Relaxed structures from a DFT study of the reaction Y-O + H2O → Y-OH + H-O of one molecule with one Y-O bond in amorphous Y2O3

They can include metastable forms, forms that only their symmetry keeps from distorting, and reference structures, such as a clean host or a free molecule. Many lattices were held, and may come from another functional. Learned potentials proposed many of the starting structures, and made any amorphous part.

A cell of the film with the gas or its products, at a minimum along the reaction's path (2 H, 64 O and 42 Y atoms), relaxed in r2SCAN+rVV10:
108
Lattice="11.4549 0.092 0.0889 0.0923 11.5717 -0.1249 0.0897 -0.1228 11.455" pbc="T T T"
O 1.213 9.668 -0.078
Y 5.301 8.961 0.084
O 0.764 0.799 0.251
O 3.962 1.541 0.281
Y 11.197 8.02 0.34
Y 2.951 5.926 0.395
O 6.614 10.871 0.427
O 7.122 5.236 0.52
O 9.637 6.436 0.666
O 9.212 0.516 0.768
O 10.264 3.543 1.039
O 7.28 8.27 1.046
O 6.885 2.179 1.061
O 3.925 10.38 1.066
O 4.139 7.623 1.426
O 1.145 6.803 1.496
Y 8.424 10.11 1.497
Y 5.478 3.816 1.584
Y 5.125 0.531 1.88
Y 2.556 9.003 2.108
Y 8.809 2.24 2.224
O 3.661 4.956 2.244
O 10.439 9.147 2.18
Y 7.776 6.56 2.34
Y 0.579 0.498 2.429
Y 11.098 5.339 2.401
H 10.951 9.793 2.757
O 4.407 2.336 3.096
O 0.94 2.478 3.123
O 2.227 10.912 3.139
O 6.447 4.971 3.234
Y 4.574 6.581 3.456
O 9.717 6.656 3.517
O 9.943 0.977 3.632
O 5.29 11.077 3.673
O 7.283 1.879 3.826
Y 2.684 3.726 3.762
O 8.096 10.008 3.771
O 9.523 3.863 3.887
O 6.452 7.597 3.9
O 11.317 10.512 3.999
H 10.698 11.289 4.055
O 0.798 5.236 4.201
O 3.078 8.251 4.162
Y 9.883 8.769 4.514
Y 7.366 3.816 4.829
Y 6.084 9.48 4.793
Y 11.026 2.483 4.909
Y 8.188 0.344 5.023
Y 4.69 1.284 5.029
O 3.642 5.393 4.981
Y 1.839 10.242 5.254
Y 10.312 5.57 5.512
Y 1.919 6.801 5.609
O 0.387 8.518 5.626
O 2.991 2.711 5.689
O 0.452 0.614 5.988
O 5.818 2.93 6.075
O 9.236 7.429 6.103
O 6.383 -0.01 6.343
O 3.266 0.085 6.305
O 9.247 10.311 6.36
O 8.441 4.787 6.534
O 11.241 3.64 6.646
O 8.865 1.782 6.692
Y 4.093 4.308 6.918
O 0.164 6.233 7.044
O 6.003 8.823 7.066
Y 1.854 1.728 7.332
O 2.937 9.056 7.303
O 2.899 6.152 7.427
Y 7.593 6.757 7.356
Y 10.405 0.222 7.604
O 5.668 5.766 7.701
Y 10.653 8.256 7.675
Y 6.741 1.928 7.796
Y 7.629 10.207 7.893
Y 4.362 10.799 7.881
Y 9.64 3.576 8.055
O 2.444 3.562 8.35
Y 4.441 7.511 8.297
O 0.148 10.07 8.498
O 8.572 8.374 8.56
O 5.242 3.21 8.711
Y 1.259 5.439 8.831
O 6.152 0.158 9.037
O 11.287 1.619 9.043
O 2.954 0.747 9.084
O 9.015 11.451 9.175
O 8.338 5.671 9.252
Y 1.867 8.805 9.294
O 0.153 7.396 9.534
O 7.948 2.877 9.575
O 10.84 4.346 9.707
Y 6.244 4.922 9.753
O 4.001 9.609 9.771
O 2.873 6.913 9.939
O 6.098 7.372 9.941
Y 3.632 2.809 10.089
Y 8.285 7.529 10.546
Y 10.787 11.039 10.545
Y 7.492 0.819 10.764
Y 0.343 2.665 10.81
O 1.899 4.09 10.994
Y 2.932 11.317 10.968
O 4.674 4.436 11.137
Y 9.072 4.476 11.055
O 9.617 9.253 11.133

A cell of the film after the reaction (2 H, 64 O and 42 Y atoms), relaxed in r2SCAN+rVV10:
108
Lattice="11.4549 0.092 0.0889 0.0923 11.5717 -0.1249 0.0897 -0.1228 11.455" pbc="T T T"
Y 5.313 8.955 0.081
O 0.754 0.765 0.28
O 3.964 1.535 0.27
Y 11.214 8.057 0.341
Y 2.961 5.915 0.371
O 6.633 10.867 0.425
O 7.138 5.237 0.517
O 9.211 0.553 0.747
O 9.657 6.453 0.659
O 10.272 3.576 1.046
O 6.855 2.163 1.06
O 7.304 8.279 1.053
O 3.923 10.367 1.054
O 4.155 7.601 1.41
O 1.158 6.825 1.497
Y 8.455 10.142 1.486
Y 5.481 3.821 1.558
Y 5.129 0.52 1.865
Y 2.525 8.963 2.053
O 10.667 9.456 2.146
Y 8.784 2.29 2.21
O 3.659 4.944 2.222
Y 7.774 6.57 2.35
Y 11.092 5.371 2.373
Y 0.451 0.427 2.458
H 11.074 9.949 2.9
O 4.45 2.32 3.092
O 1.011 2.411 3.057
O 2.105 10.782 3.119
O 6.428 4.976 3.222
Y 4.563 6.576 3.453
O 9.767 6.77 3.473
O 9.97 1.133 3.59
Y 2.722 3.659 3.714
O 8.136 10.033 3.746
O 5.226 11.026 3.654
O 7.297 1.852 3.847
O 9.476 3.965 3.847
O 6.44 7.604 3.888
O 0.743 5.104 4.204
O 3.008 8.194 4.152
O 11.248 10.602 4.27
Y 9.92 8.826 4.542
Y 11.09 2.63 4.822
Y 7.329 3.81 4.817
Y 6.169 9.518 4.779
H 11.322 11.374 4.901
Y 8.361 0.368 4.999
Y 4.722 1.244 5.021
O 3.629 5.35 4.957
Y 1.967 10.056 5.239
Y 10.245 5.617 5.487
Y 1.875 6.684 5.588
O 0.414 8.429 5.635
O 2.989 2.67 5.668
O 0.378 0.698 5.955
O 5.8 2.917 6.069
O 9.199 7.477 6.09
O 6.534 11.55 6.168
O 3.268 0.041 6.287
O 9.279 10.313 6.392
O 8.386 4.838 6.494
O 11.168 3.666 6.646
O 8.831 1.801 6.747
Y 4.082 4.277 6.906
O 0.106 6.196 7.058
O 6.032 8.801 7.058
Y 1.868 1.678 7.311
O 2.97 9.035 7.273
O 2.872 6.122 7.412
Y 7.557 6.799 7.354
Y 10.396 0.268 7.645
O 5.655 5.749 7.693
Y 10.645 8.249 7.686
Y 6.737 1.904 7.772
Y 7.643 10.211 7.882
Y 4.371 10.778 7.886
Y 9.57 3.658 8.029
O 2.431 3.524 8.323
Y 4.433 7.485 8.289
O 0.149 10.054 8.477
O 8.576 8.381 8.576
O 5.234 3.193 8.694
Y 1.238 5.401 8.828
O 6.156 0.143 9.018
O 2.976 0.72 9.071
O 11.355 1.522 9.127
O 8.358 5.667 9.227
O 9.016 11.449 9.187
Y 1.868 8.783 9.26
O 0.148 7.378 9.549
O 7.919 2.897 9.578
O 10.839 4.292 9.698
Y 6.26 4.891 9.729
O 4.005 9.583 9.758
O 2.873 6.891 9.916
O 6.112 7.363 9.927
Y 3.629 2.791 10.07
Y 10.816 11.053 10.54
Y 8.292 7.525 10.551
Y 7.491 0.826 10.756
Y 0.351 2.641 10.85
O 1.899 4.087 10.972
Y 9.092 4.489 11.046
Y 2.921 11.304 10.97
O 4.679 4.429 11.11
O 9.632 9.25 11.159
O 1.341 9.523 11.306
